Relaxed structures from a DFT study of these cases:
- an O vacancy near the interface of amorphous HfO2 on amorphous In2O3
- an O vacancy with added F near the interface of amorphous HfO2 on amorphous In2O3

They can include metastable forms and reference structures, such as a clean host or a free molecule. Learned potentials proposed many of the starting structures, and made any amorphous part.

A periodic cell (FHf40In52O158, charge +2, net moment 1 μB), relaxed in r2SCAN:
251
Lattice="11 0 0 0 11 0 0 0 26.2338" pbc="T T T"
O 10.881 9.467 0.017
O 9.527 7.123 0.243
Hf 7.732 8.143 0.217
O 5.856 9.463 0.25
O 0.005 4.538 0.398
Hf 5.574 5.455 0.36
In 1.798 5.667 0.444
In 9.846 0.218 0.585
O 1.083 0.791 0.567
O 3.888 6.418 0.642
O 7.747 0.854 0.722
O 2.747 3.647 0.991
O 2.79 9.617 1.11
In 5.764 0.323 1.383
In 0.787 2.881 1.416
In 4.372 8.306 1.409
O 3.801 1.22 1.593
O 6.505 7.224 1.714
O 8.683 9.31 1.688
O 9.923 1.948 1.86
In 10.705 8.286 1.922
In 7.961 2.835 2.024
O 1.43 7.133 2.03
O 5.598 4.602 2.149
In 2.141 0.09 2.437
O 6.12 2 2.621
In 4.219 3.006 2.701
O 1.072 4.646 2.91
O 8.365 4.682 2.998
O 0.215 10.119 3.117
O 5.683 10.133 3.241
O 1.359 1.859 3.285
In 6.679 5.863 3.441
O 4.106 7.637 3.432
In 7.529 9.084 3.366
In 2.558 6.22 3.487
In 10.237 5.289 3.704
O 9.936 7.385 3.738
In 10.262 1.345 3.872
O 8.243 1.933 4.06
O 3.49 4.408 4.205
O 2.72 10.508 4.468
In 6.379 0.911 4.553
O 7.133 7.516 4.589
O 4.367 1.937 4.657
O 10.403 3.333 4.72
In 1.554 3.461 4.66
In 4.378 9.11 4.873
O 7.929 10.37 4.953
In 0.807 9.712 5.122
O 6.448 4.909 5.36
In 8.349 3.486 5.529
O 0.796 5.377 5.494
O 1.716 6.507 5.452
O 10.694 0.484 5.71
In 9.013 7.466 5.687
In 4.832 3.655 5.832
O 9.156 5.42 5.858
F 2.392 8.672 6.103
In 3.22 0.832 6.153
O 6.711 2.32 6.219
O 5.138 10.661 6.195
O 1.847 2.547 6.48
O 10.417 8.867 6.477
O 4.744 7.846 6.609
In 8.993 10.505 6.692
In 6.18 6.272 7.039
O 7.648 7.883 7.238
In 10.626 4.904 7.329
O 4.325 5.152 7.297
In 2.897 6.804 7.271
O 9.584 2.983 7.42
O 4.221 2.299 7.472
In 0.326 1.552 7.561
O 1.873 10.924 7.605
In 6.002 1.302 7.862
In 5.779 9.265 7.93
O 1.655 5.108 8.076
O 7.418 10.727 8.111
O 10.138 0.038 8.413
O 10.193 6.643 8.409
In 2.959 3.583 8.519
O 7.349 5.132 8.58
In 0.337 9.159 8.62
O 1.843 7.738 8.79
O 4.705 10.885 8.998
In 8.277 7.149 9.154
O 5.944 7.579 9.153
In 8.637 3.382 9.332
O 1.52 2.153 9.375
In 2.64 0.284 9.585
O 6.617 2.356 9.58
O 10.496 4.302 9.681
In 0.824 6.07 9.783
O 9.533 8.858 9.763
In 8.634 10.784 10.015
In 6.015 4.511 10.117
O 4.027 4.161 10.186
O 1.283 9.996 10.486
O 9.347 1.782 10.646
In 5.597 0.755 10.827
O 6.69 9.958 10.859
In 0.339 2.926 11.035
O 7.831 4.242 11.243
O 7.899 7.274 11.246
In 5.673 7.972 11.206
O 3.618 1.013 11.31
O 3.55 7.425 11.353
O 1.624 4.764 11.467
O 0.421 7.161 11.498
O 5.72 5.852 11.743
In 9.646 8.278 11.858
In 1.955 8.613 11.896
In 3.64 5.392 11.963
O 9.008 10.315 12.104
In 8.247 2.576 12.407
O 6.684 1.198 12.496
O 1.001 1.674 12.727
O 10.21 3.713 12.779
In 7.657 5.782 12.762
In 3.113 2.138 12.955
In 0.224 5.535 12.98
O 4.37 3.71 13.138
In 10.551 0.069 13.232
O 5.745 8.725 13.212
In 7.16 10.266 13.232
O 0.129 9.079 13.325
O 9.467 6.764 13.444
O 2.989 9.088 13.642
O 9.282 1.61 13.989
O 7.184 3.552 14.125
O 1.471 4.111 14.246
O 3.975 6.097 14.204
O 3.69 1.028 14.593
Hf 0.104 2.712 14.587
O 6.702 6.063 14.587
O 0.805 6.604 14.717
Hf 4.466 8.11 14.719
O 8.593 9.214 14.716
Hf 5.351 4.372 14.813
In 2.232 10.517 14.898
O 6.906 0.405 15.142
O 0.494 0.6 15.105
Hf 10.302 7.999 15.086
Hf 2.381 5.562 15.538
Hf 7.931 2.276 15.581
O 9.661 3.697 15.62
O 1.049 8.899 15.815
O 3.548 3.906 15.927
O 6.025 8.416 15.928
O 3.789 9.812 16.15
Hf 4.927 0.677 16.211
O 5.885 2.659 16.229
O 9.227 6.558 16.269
O 3.225 7.279 16.313
Hf 7.113 6.883 16.439
Hf 8.086 10.163 16.476
O 9.156 0.897 16.562
O 0.888 2.506 16.581
O 5.663 5.402 16.712
O 10.117 9.408 16.842
Hf 9.383 4.775 17.294
Hf 0.092 0.844 17.405
O 8.024 3.271 17.45
O 1.701 5.114 17.379
Hf 2.313 8.588 17.499
O 6.265 10.765 17.462
O 3.661 1.238 17.625
Hf 2.562 3.191 17.654
O 7.88 8.433 17.704
O 1.525 10.472 17.862
Hf 6.233 4.034 18.002
O 7.639 5.661 18.234
O 0.672 7.562 18.178
O 4.391 3.5 18.556
O 10.595 4.498 18.799
Hf 9.925 8.648 18.811
O 8.512 10.423 18.78
O 1.499 1.734 18.943
O 10.083 1.605 19.032
Hf 6.592 9.712 19.11
O 3.203 9.118 19.243
Hf 2.945 0.23 19.388
Hf 1.199 5.872 19.389
O 5.864 7.876 19.366
O 3.135 6.371 19.526
O 2.137 3.954 19.647
O 9.06 7.232 19.888
O 4.998 10.783 19.884
Hf 0.239 2.974 20.141
O 6.139 4.493 20.083
Hf 7.152 6.423 20.222
O 10.503 9.921 20.24
Hf 8.952 0.624 20.423
Hf 4.1 3.698 20.534
Hf 4.057 7.701 20.528
O 7.218 1.816 20.586
O 0.508 7.438 20.685
O 3.67 1.736 20.781
O 7.215 10.25 21.036
O 0.289 4.934 21.195
O 1.929 10.788 21.197
O 9.589 2.507 21.338
O 8.443 5.149 21.275
Hf 5.644 0.797 21.538
O 5.494 6.673 21.518
Hf 0.848 9.135 21.73
Hf 7.464 3.503 21.824
Hf 9.898 6.55 21.85
O 1.103 2.497 21.991
O 3.211 4.758 21.992
O 7.814 7.598 21.992
O 2.793 8.086 22.034
O 5.384 2.866 22.146
O 9.337 0.135 22.363
O 10.016 8.545 22.648
O 4.264 10.932 22.712
Hf 2.474 1.074 22.826
Hf 8.058 9.568 22.877
Hf 1.317 4.454 23.022
O 6.474 4.789 23.201
O 0.627 6.459 23.239
Hf 10.238 1.801 23.279
Hf 6.524 6.801 23.404
O 6.79 0.326 23.492
O 8.211 2.776 23.503
Hf 4.458 4.402 23.624
O 6.175 8.833 23.625
O 0.813 0.612 23.808
O 3.011 2.827 23.819
O 1.174 9.053 23.803
O 9.171 6.293 23.891
O 10.749 3.675 23.999
O 4.584 6.436 23.991
Hf 2.649 7.329 23.979
O 2.503 5.241 24.522
Hf 5.041 10.306 24.512
Hf 10.484 7.876 24.679
O 8.582 9.02 24.808
O 3.143 0.408 24.859
O 3.558 8.899 24.904
O 9.366 1.123 25.003
Hf 7.443 1.774 25.092
In 9.402 4.768 25.342
O 4.992 3.881 25.52
O 6.875 6.557 25.465
O 5.499 1.119 25.573
O 1.317 7.417 25.584
Hf 1.8 10.052 25.568
In 3.562 2.212 25.875
O 7.841 3.595 26.185

A periodic cell (FHf40In52O158, charge +3), relaxed in r2SCAN:
251
Lattice="11 0 0 0 11 0 0 0 26.2338" pbc="T T T"
O 10.869 9.475 0.024
O 9.512 7.124 0.245
Hf 7.725 8.139 0.234
O 5.842 9.464 0.261
O 10.982 4.531 0.417
Hf 5.58 5.455 0.356
In 1.78 5.651 0.466
In 9.826 0.223 0.582
O 1.081 0.803 0.561
O 3.877 6.397 0.648
O 7.743 0.859 0.714
O 2.749 3.644 0.986
O 2.763 9.631 1.11
In 4.336 8.306 1.35
In 5.774 0.326 1.394
In 0.792 2.871 1.4
O 3.815 1.227 1.605
O 6.517 7.207 1.702
O 8.691 9.328 1.691
O 9.928 1.948 1.855
In 10.727 8.317 1.925
In 7.973 2.85 2.019
O 1.436 7.151 2.031
O 5.623 4.602 2.144
In 2.154 0.109 2.44
O 6.144 2.009 2.62
In 4.246 3.018 2.699
O 1.113 4.669 2.885
O 8.392 4.689 3.006
O 0.242 10.139 3.138
O 1.377 1.88 3.283
O 5.736 10.17 3.272
In 6.708 5.876 3.425
O 4.128 7.671 3.386
In 7.566 9.106 3.383
In 2.6 6.243 3.467
In 10.273 5.309 3.659
O 9.93 7.394 3.708
In 10.289 1.365 3.865
O 8.276 1.952 4.061
O 3.527 4.429 4.2
O 2.78 10.538 4.457
In 6.432 0.938 4.56
In 1.584 3.5 4.64
O 7.152 7.526 4.588
O 4.431 1.962 4.661
O 10.435 3.369 4.705
In 4.42 9.134 4.83
O 7.969 10.376 4.992
In 0.874 9.767 5.139
O 6.493 4.917 5.347
O 1.751 6.541 5.428
In 8.396 3.517 5.522
O 0.813 5.423 5.467
O 10.729 0.522 5.705
In 9.054 7.496 5.656
In 4.876 3.677 5.834
O 9.172 5.458 5.893
In 3.301 0.871 6.135
F 2.435 8.699 6.11
O 6.778 2.332 6.238
O 5.218 10.678 6.197
O 1.931 2.61 6.458
O 4.792 7.857 6.537
O 10.469 8.886 6.461
In 9.044 10.524 6.709
In 6.236 6.308 6.992
In 2.956 6.808 7.235
O 7.703 7.958 7.214
In 10.669 4.965 7.322
O 4.386 5.175 7.293
O 9.644 3.031 7.423
In 0.398 1.613 7.507
O 4.293 2.315 7.487
O 1.972 10.984 7.539
In 5.845 9.311 7.818
In 6.088 1.35 7.906
O 1.692 5.118 8.051
O 7.522 10.77 8.253
O 10.289 0.045 8.356
O 10.265 6.726 8.42
In 2.99 3.588 8.495
O 7.381 5.207 8.59
In 0.356 9.045 8.565
O 1.933 7.718 8.785
O 4.805 10.899 9.019
In 8.312 7.202 9.13
O 5.96 7.643 9.056
O 1.532 2.181 9.345
In 8.68 3.483 9.321
In 2.659 0.306 9.53
O 6.685 2.437 9.587
O 10.537 4.36 9.706
O 9.553 8.915 9.747
In 0.908 6.055 9.792
In 8.948 10.947 9.97
In 6.027 4.504 10.1
O 4.03 4.206 10.167
O 1.308 9.977 10.37
O 9.427 1.896 10.632
In 5.537 0.732 10.859
In 0.378 2.923 11.049
In 5.501 7.873 11.051
O 7.841 7.376 11.204
O 3.567 1.12 11.253
O 7.845 4.336 11.262
O 3.459 7.351 11.321
O 1.616 4.752 11.5
O 0.396 7.149 11.478
O 5.992 9.788 11.534
O 5.683 5.877 11.725
In 9.638 8.3 11.838
In 1.918 8.632 11.816
In 3.616 5.337 11.992
O 8.932 10.329 12.009
O 6.799 1.247 12.338
In 8.29 2.671 12.417
In 7.624 5.902 12.724
O 0.974 1.663 12.765
O 10.21 3.727 12.813
In 3.042 2.148 12.969
In 0.189 5.555 12.989
O 4.387 3.667 13.138
In 7.135 10.365 13.226
O 0.21 9.079 13.267
O 9.44 6.838 13.438
O 3.106 9.085 13.505
In 10.284 10.9 13.533
O 6.073 8.548 13.862
O 9.246 1.621 14.009
O 7.157 3.424 14.176
O 1.504 4.058 14.227
O 3.846 6.096 14.162
O 6.637 5.942 14.549
O 3.679 0.959 14.552
Hf 0.119 2.679 14.568
O 8.847 9.473 14.624
Hf 5.362 4.252 14.825
O 0.747 6.493 14.797
Hf 4.228 8.053 14.769
In 2.2 10.473 14.784
O 6.894 0.363 15.118
O 0.489 0.593 15.163
Hf 10.41 8.017 15.166
O 6.275 8.474 15.348
Hf 7.933 2.208 15.627
Hf 2.363 5.465 15.554
O 9.65 3.618 15.654
O 1.151 8.929 15.743
O 3.545 3.829 15.93
O 3.816 9.722 16.106
Hf 4.898 0.666 16.214
O 9.136 6.454 16.218
O 5.862 2.596 16.253
Hf 7.135 6.742 16.395
O 3.29 7.176 16.384
Hf 8.079 10.082 16.496
O 9.172 0.8 16.601
O 0.905 2.525 16.58
O 5.654 5.327 16.707
O 9.833 9.008 16.941
Hf 9.366 4.713 17.305
Hf 0.1 0.889 17.432
O 1.739 5.059 17.414
Hf 2.26 8.599 17.411
O 8.007 3.212 17.491
O 7.22 8.425 17.462
O 6.272 10.866 17.472
O 3.552 1.129 17.589
Hf 2.564 3.136 17.683
Hf 6.224 3.985 18.038
O 1.287 10.363 18.034
O 0.739 7.462 18.112
O 7.621 5.628 18.22
O 4.402 3.38 18.576
O 10.599 4.479 18.794
O 8.504 10.219 18.789
O 10.034 1.598 19.032
O 1.469 1.714 18.956
Hf 10.149 8.65 18.965
Hf 6.52 9.707 19.093
O 3.175 9.083 19.2
Hf 2.892 0.182 19.431
Hf 1.23 5.833 19.372
O 5.806 7.898 19.478
O 3.161 6.278 19.607
O 2.128 3.91 19.661
O 8.966 7.335 19.803
O 4.945 10.787 19.884
O 6.106 4.509 20.081
Hf 0.205 2.965 20.153
Hf 7.111 6.446 20.234
Hf 8.917 0.58 20.421
O 10.501 10.022 20.373
Hf 4.08 3.695 20.547
O 7.19 1.822 20.573
O 0.415 7.534 20.578
Hf 4.016 7.69 20.552
O 3.631 1.725 20.807
O 7.177 10.257 21.028
O 0.28 4.965 21.173
O 8.438 5.163 21.24
O 1.937 10.765 21.233
O 9.561 2.5 21.334
Hf 5.62 0.801 21.534
O 5.452 6.651 21.553
Hf 7.455 3.509 21.815
Hf 9.866 6.57 21.849
Hf 0.843 9.149 21.801
O 1.078 2.508 21.997
O 3.187 4.744 22.008
O 7.796 7.584 21.992
O 5.368 2.872 22.139
O 2.74 8.081 22.053
O 9.258 0.167 22.385
O 9.987 8.556 22.662
O 4.249 10.932 22.719
Hf 2.473 1.094 22.835
Hf 8.021 9.578 22.886
Hf 1.296 4.473 23.013
O 6.467 4.793 23.195
O 0.625 6.497 23.179
Hf 10.219 1.809 23.275
Hf 6.489 6.805 23.409
O 6.764 0.328 23.503
O 8.191 2.784 23.497
Hf 4.446 4.404 23.628
O 6.145 8.838 23.618
O 0.795 0.6 23.785
O 3.01 2.829 23.831
O 1.152 9.053 23.846
O 9.185 6.29 23.883
O 10.73 3.689 23.992
O 4.561 6.432 24.022
Hf 2.624 7.324 24.009
O 2.47 5.24 24.522
Hf 5.025 10.314 24.518
Hf 10.456 7.881 24.693
O 8.557 9.024 24.813
O 3.133 0.42 24.859
O 3.538 8.899 24.933
O 9.36 1.148 25.007
Hf 7.429 1.785 25.091
In 9.393 4.77 25.345
O 4.996 3.878 25.517
O 6.872 6.563 25.456
O 5.491 1.119 25.584
O 1.272 7.371 25.586
Hf 1.783 10.086 25.577
In 3.572 2.217 25.882
O 7.827 3.608 26.187

A periodic cell (FHf40In52O158, charge +4, net moment 1 μB), relaxed in r2SCAN:
251
Lattice="11 0 0 0 11 0 0 0 26.2338" pbc="T T T"
O 10.869 9.444 0.033
Hf 7.722 8.128 0.224
Hf 5.51 5.455 0.336
O 9.515 7.147 0.304
O 5.841 9.469 0.253
O 10.955 4.495 0.412
In 1.787 5.56 0.418
O 1.075 0.756 0.542
In 9.784 0.167 0.571
O 7.726 0.834 0.697
O 3.819 6.392 0.744
O 2.709 3.594 0.978
O 2.672 9.527 1.172
In 0.747 2.777 1.268
In 5.773 0.322 1.38
In 4.364 8.327 1.357
O 3.801 1.186 1.583
O 6.468 7.272 1.738
O 8.634 9.343 1.708
O 9.898 1.904 1.825
In 10.623 8.351 1.936
In 7.961 2.85 1.994
O 5.593 4.599 2.121
O 1.371 7.103 2.056
In 2.13 0.107 2.435
O 6.13 2.006 2.603
In 4.223 2.988 2.68
O 1.121 4.927 2.838
O 8.393 4.718 2.914
O 0.202 10.168 3.13
O 1.362 1.959 3.202
O 5.668 10.177 3.27
In 6.714 5.863 3.385
O 4.101 7.74 3.417
In 7.474 9.08 3.387
In 2.691 6.267 3.52
In 10.219 5.355 3.685
O 9.93 7.444 3.743
In 10.268 1.373 3.836
O 8.258 1.981 4.055
O 3.491 4.406 4.179
In 6.396 0.949 4.546
O 2.697 10.588 4.473
O 4.385 1.961 4.647
O 10.433 3.4 4.609
In 1.558 3.518 4.615
O 7.136 7.486 4.608
In 4.353 9.192 4.876
O 7.913 10.386 4.959
In 0.805 9.783 5.146
O 6.473 4.891 5.292
O 1.744 6.534 5.436
In 8.371 3.514 5.521
O 0.818 5.412 5.468
O 10.677 0.555 5.697
In 9.03 7.52 5.703
In 4.847 3.677 5.82
O 9.172 5.462 5.825
F 2.402 8.705 6.067
In 3.216 0.894 6.16
O 6.732 2.345 6.22
O 5.122 10.713 6.22
O 1.842 2.6 6.441
O 10.412 8.93 6.484
O 4.757 7.899 6.602
In 8.983 10.573 6.691
In 6.223 6.323 6.885
O 7.626 7.927 7.229
In 10.64 4.974 7.317
O 4.373 5.218 7.251
In 2.92 6.846 7.265
O 9.591 3.057 7.392
In 0.331 1.607 7.543
O 4.227 2.356 7.462
O 1.871 10.968 7.593
In 6.009 1.357 7.868
In 5.758 9.352 7.895
O 1.673 5.156 8.056
O 7.42 10.784 8.129
O 10.147 0.097 8.403
O 10.18 6.703 8.404
In 2.955 3.621 8.51
O 7.336 5.241 8.556
In 0.327 9.191 8.616
O 1.847 7.78 8.768
O 4.692 10.982 9.04
In 8.25 7.237 9.157
O 1.512 2.195 9.349
In 8.647 3.475 9.32
O 5.989 7.83 9.258
In 2.614 0.325 9.6
O 6.601 2.452 9.576
O 10.517 4.347 9.668
In 0.842 6.108 9.769
O 9.518 8.923 9.762
In 8.681 10.879 10.018
In 6.014 4.592 10.073
O 4.036 4.2 10.161
O 1.274 10.014 10.486
O 9.347 1.856 10.627
In 5.482 1.003 10.824
O 6.71 10.263 10.915
In 0.351 2.949 11.025
O 7.833 4.292 11.233
O 3.529 1.141 11.348
O 7.865 7.375 11.264
In 5.586 7.969 11.262
O 3.501 7.398 11.352
O 1.627 4.768 11.459
O 0.416 7.172 11.482
O 5.712 5.874 11.734
In 9.661 8.304 11.851
In 1.939 8.628 11.903
In 3.639 5.37 11.978
O 9.014 10.329 12.114
O 6.758 1.138 12.437
In 8.311 2.635 12.411
O 0.947 1.667 12.722
In 7.661 5.843 12.729
O 10.219 3.73 12.785
In 0.235 5.541 12.962
In 3.01 2.221 13.063
O 4.407 3.691 13.116
O 5.741 8.739 13.196
In 10.558 0.054 13.258
O 0.146 9.066 13.329
In 7.207 10.216 13.302
O 9.482 6.774 13.424
O 2.998 9.082 13.636
O 9.287 1.601 13.99
O 7.144 3.409 14.092
O 1.539 4.027 14.204
O 4 6.079 14.211
O 3.688 1.02 14.605
Hf 0.098 2.7 14.6
O 6.77 5.949 14.591
O 0.808 6.536 14.724
Hf 4.443 8.103 14.747
O 8.616 9.19 14.718
Hf 5.372 4.32 14.814
In 2.242 10.499 14.91
O 6.915 0.371 15.134
O 0.509 0.592 15.119
Hf 10.315 7.959 15.092
Hf 2.405 5.522 15.539
Hf 7.945 2.235 15.602
O 9.644 3.681 15.613
O 1.059 8.868 15.816
O 3.564 3.863 15.919
O 6.061 8.369 15.872
O 3.807 9.778 16.146
Hf 4.929 0.657 16.221
O 5.901 2.625 16.249
O 9.236 6.525 16.27
O 3.225 7.254 16.31
Hf 7.129 6.836 16.438
Hf 8.094 10.12 16.494
O 9.168 0.852 16.564
O 0.877 2.505 16.59
O 5.673 5.368 16.711
O 10.116 9.339 16.844
Hf 9.388 4.745 17.308
Hf 0.108 0.825 17.411
O 1.735 5.09 17.385
O 8.037 3.237 17.467
Hf 2.307 8.553 17.517
O 6.271 10.72 17.455
O 3.662 1.206 17.629
Hf 2.571 3.161 17.663
O 7.868 8.389 17.71
O 1.531 10.439 17.861
Hf 6.242 4.005 18.012
O 7.647 5.63 18.242
O 0.679 7.526 18.197
O 4.398 3.47 18.562
O 10.612 4.467 18.802
Hf 9.927 8.609 18.826
O 8.515 10.379 18.779
O 1.504 1.702 18.94
O 10.087 1.568 19.034
Hf 6.587 9.674 19.116
O 3.203 9.077 19.258
Hf 2.947 0.192 19.396
Hf 1.211 5.838 19.404
O 5.862 7.842 19.398
O 3.148 6.326 19.561
O 2.141 3.916 19.658
O 9.065 7.194 19.904
O 4.999 10.757 19.877
Hf 0.24 2.937 20.142
O 6.143 4.467 20.093
Hf 7.153 6.392 20.24
O 10.504 9.88 20.253
Hf 8.953 0.586 20.422
Hf 4.101 3.671 20.537
O 7.221 1.782 20.59
Hf 4.058 7.666 20.56
O 0.518 7.403 20.709
O 3.671 1.704 20.789
O 7.214 10.213 21.037
O 0.292 4.898 21.205
O 1.932 10.744 21.201
O 9.594 2.466 21.339
O 8.446 5.117 21.293
Hf 5.645 0.766 21.532
O 5.493 6.636 21.558
Hf 7.469 3.469 21.826
Hf 0.846 9.098 21.751
Hf 9.903 6.517 21.862
O 1.106 2.454 21.993
O 3.218 4.73 22.008
O 7.819 7.562 22.009
O 2.798 8.046 22.078
O 5.389 2.836 22.151
O 9.335 0.094 22.363
O 10.02 8.505 22.673
O 4.266 10.889 22.708
Hf 2.481 1.035 22.817
Hf 8.059 9.53 22.88
Hf 1.323 4.414 23.019
O 6.484 4.749 23.226
Hf 10.25 1.749 23.268
O 0.616 6.409 23.268
Hf 6.536 6.761 23.427
O 6.79 0.292 23.487
O 8.238 2.763 23.507
Hf 4.468 4.36 23.624
O 6.175 8.793 23.645
O 0.822 0.545 23.798
O 3.02 2.784 23.818
O 1.172 8.986 23.842
O 9.155 6.258 23.924
O 10.779 3.612 24.017
Hf 2.647 7.286 24.016
O 4.598 6.385 24.076
O 2.502 5.195 24.533
Hf 5.039 10.275 24.506
Hf 10.473 7.824 24.709
O 8.58 8.994 24.819
O 3.143 0.359 24.864
O 9.367 1.085 24.991
O 3.554 8.852 24.972
Hf 7.437 1.733 25.066
In 9.378 4.669 25.289
O 4.967 3.854 25.538
O 6.869 6.534 25.502
O 5.49 1.097 25.554
O 1.299 7.341 25.633
Hf 1.783 10.027 25.563
In 3.572 2.172 25.859
O 7.827 3.546 26.164

A periodic cell (FHf40In52O158, net moment 1 μB), relaxed in r2SCAN:
251
Lattice="11 0 0 0 11 0 0 0 26.2338" pbc="T T T"
O 10.885 9.488 0.02
Hf 7.72 8.125 0.235
Hf 5.545 5.513 0.305
O 9.523 7.15 0.284
O 5.815 9.471 0.27
O 1.056 0.849 0.546
O 10.956 4.576 0.47
O 3.846 6.457 0.506
In 9.816 0.216 0.638
O 7.729 0.844 0.737
In 1.776 5.705 0.684
O 2.713 3.686 0.98
O 2.769 9.734 1.089
In 5.72 0.353 1.385
In 0.765 2.881 1.369
In 4.24 8.304 1.378
O 3.786 1.299 1.593
O 6.465 7.186 1.617
O 8.666 9.329 1.691
O 9.902 1.971 1.882
In 10.751 8.359 1.915
In 7.944 2.89 2.023
O 5.588 4.62 2.074
O 1.573 7.343 2.099
In 2.118 0.179 2.446
O 6.118 2.038 2.611
In 4.205 3.096 2.693
O 1.097 4.849 2.892
O 8.307 4.791 2.884
O 0.193 10.23 3.089
O 1.384 1.997 3.262
In 7.45 9.228 3.342
O 5.605 10.225 3.253
In 6.557 5.93 3.403
O 4.228 7.573 3.361
In 10.18 5.316 3.55
O 10.166 7.434 3.747
In 2.369 6.525 3.849
In 10.294 1.445 3.909
O 8.263 2.086 4.085
O 3.556 4.544 4.175
O 7.276 7.553 4.429
O 2.666 10.624 4.49
In 6.356 1.029 4.555
In 1.629 3.644 4.636
O 4.381 2.037 4.653
O 10.487 3.445 4.71
In 4.244 9.119 4.806
O 7.861 10.501 4.922
In 0.802 9.657 5.084
O 6.504 4.974 5.36
O 2.27 8.127 5.363
In 8.367 3.588 5.576
O 1.417 5.611 5.622
In 9.057 7.511 5.584
O 10.645 0.499 5.704
O 9.338 5.484 5.673
In 4.824 3.768 5.826
In 3.186 0.919 6.132
O 5.008 10.709 6.223
O 6.739 2.383 6.252
O 1.815 2.585 6.433
O 4.812 7.851 6.405
O 10.352 8.942 6.471
In 8.898 10.521 6.687
In 10.903 4.967 6.997
In 6.162 6.357 7.049
In 2.783 6.863 7.084
O 7.738 7.805 7.14
O 4.294 5.255 7.286
O 4.23 2.377 7.436
O 9.684 3.168 7.417
In 0.292 1.606 7.514
O 1.793 10.926 7.593
In 6.001 1.337 7.866
In 5.388 9.312 7.937
O 7.312 10.677 8.108
O 1.677 5.048 8.2
O 10.022 0.169 8.398
O 10.167 6.411 8.383
O 1.181 7.541 8.41
F 3.385 8.614 8.419
In 2.996 3.571 8.578
O 7.37 5.16 8.587
In 0.304 9.399 8.58
O 4.666 0.072 9.052
In 8.266 7.227 9.086
O 6.023 7.663 9.078
In 8.688 3.466 9.336
O 1.491 2.14 9.371
In 2.633 0.313 9.608
O 6.634 2.401 9.579
O 9.53 8.889 9.699
In 0.755 5.896 9.851
O 10.458 4.267 10
In 8.524 10.799 10.009
In 6.051 4.529 10.123
O 4.075 4.129 10.224
O 1.338 9.923 10.412
O 9.28 1.785 10.65
In 5.523 0.902 10.887
O 6.568 10.032 10.9
In 0.311 2.761 11.124
In 5.629 8.002 11.131
O 7.918 7.313 11.185
O 3.515 7.379 11.216
O 7.818 4.278 11.309
O 3.535 1.11 11.381
O 0.443 7.113 11.477
O 1.666 4.691 11.566
O 5.719 5.91 11.703
In 9.686 8.265 11.814
In 1.974 8.577 11.877
In 3.663 5.384 11.982
O 8.98 10.268 12.064
In 8.258 2.606 12.445
O 6.694 1.228 12.517
In 7.636 5.887 12.741
O 0.932 1.554 12.802
O 10.214 3.653 12.886
In 0.2 5.476 12.988
In 2.998 2.236 13.068
O 4.442 3.679 13.142
O 5.821 8.613 13.182
In 7.109 10.257 13.176
O 0.214 9.02 13.294
O 9.483 6.786 13.425
O 3.128 9.047 13.547
In 10.304 10.869 13.535
O 9.235 1.577 14.04
O 7.197 3.484 14.203
O 1.581 3.926 14.245
O 3.959 6.076 14.162
O 3.627 1 14.62
Hf 0.116 2.624 14.613
O 6.68 6.018 14.584
O 8.804 9.366 14.646
Hf 4.529 8.078 14.723
Hf 5.393 4.301 14.821
O 0.767 6.412 14.776
In 2.229 10.413 14.802
O 6.874 0.329 15.139
O 0.483 0.519 15.187
Hf 10.443 7.993 15.151
Hf 2.432 5.494 15.539
Hf 7.923 2.19 15.635
O 9.679 3.62 15.668
O 1.201 8.818 15.723
O 6.215 8.435 15.82
O 3.587 3.842 15.942
O 3.857 9.735 16.076
Hf 4.913 0.605 16.201
O 5.889 2.585 16.274
O 9.206 6.517 16.267
O 3.353 7.17 16.346
Hf 7.137 6.819 16.462
Hf 8.062 10.045 16.483
O 9.127 0.799 16.596
O 0.895 2.439 16.614
O 5.692 5.341 16.724
O 10.022 9.308 16.893
Hf 9.388 4.724 17.299
Hf 0.09 0.76 17.414
O 1.746 5.049 17.386
Hf 2.277 8.515 17.39
O 8.035 3.214 17.492
O 6.246 10.707 17.485
O 3.652 1.148 17.638
Hf 2.569 3.111 17.66
O 7.813 8.35 17.772
O 1.502 10.396 17.894
Hf 6.239 3.97 18.019
O 0.667 7.472 18.132
O 7.645 5.601 18.259
O 4.401 3.415 18.567
O 10.609 4.441 18.792
Hf 9.924 8.601 18.822
O 8.49 10.356 18.818
O 10.072 1.552 19.042
O 1.493 1.658 18.965
Hf 6.573 9.656 19.129
O 3.172 9.028 19.209
Hf 2.922 0.134 19.385
Hf 1.213 5.814 19.375
O 5.831 7.823 19.388
O 2.132 3.877 19.645
O 3.149 6.262 19.583
O 9.062 7.17 19.905
O 4.967 10.704 19.918
Hf 0.237 2.915 20.139
O 6.134 4.449 20.095
Hf 7.145 6.384 20.224
O 10.506 9.88 20.257
Hf 8.949 0.571 20.431
Hf 4.096 3.64 20.535
Hf 4.026 7.656 20.533
O 7.212 1.771 20.593
O 0.512 7.402 20.654
O 3.659 1.677 20.802
O 7.197 10.213 21.061
O 0.289 4.89 21.188
O 1.932 10.721 21.221
O 9.589 2.462 21.348
O 8.436 5.11 21.292
Hf 5.638 0.747 21.545
O 5.483 6.635 21.527
Hf 0.855 9.069 21.747
Hf 7.458 3.462 21.832
Hf 9.908 6.507 21.844
O 1.09 2.443 22.001
O 3.206 4.704 21.976
O 7.81 7.571 21.996
O 2.788 8.033 22.075
O 5.383 2.821 22.151
O 9.338 0.096 22.38
O 10.019 8.499 22.648
O 4.265 10.89 22.729
Hf 2.493 1.046 22.815
Hf 8.056 9.534 22.891
Hf 1.329 4.425 23.026
O 6.473 4.759 23.196
O 0.65 6.431 23.213
Hf 10.245 1.761 23.289
Hf 6.511 6.778 23.39
O 6.791 0.294 23.509
O 8.227 2.741 23.507
Hf 4.448 4.387 23.615
O 6.167 8.809 23.646
O 0.835 0.561 23.829
O 3.006 2.805 23.806
O 1.155 8.998 23.844
O 9.21 6.254 23.902
O 10.775 3.625 24.032
O 4.59 6.417 24.011
Hf 2.626 7.277 24.048
O 2.521 5.201 24.486
Hf 5.037 10.281 24.544
Hf 10.474 7.841 24.701
O 8.583 8.992 24.809
O 3.161 0.433 24.857
O 3.517 8.903 24.938
O 9.375 1.083 25.017
Hf 7.449 1.741 25.099
In 9.41 4.728 25.335
O 6.919 6.534 25.423
O 4.993 3.876 25.508
Hf 1.771 10.124 25.529
O 5.498 1.118 25.573
O 1.254 7.296 25.624
In 3.563 2.248 25.871
O 7.864 3.553 26.162
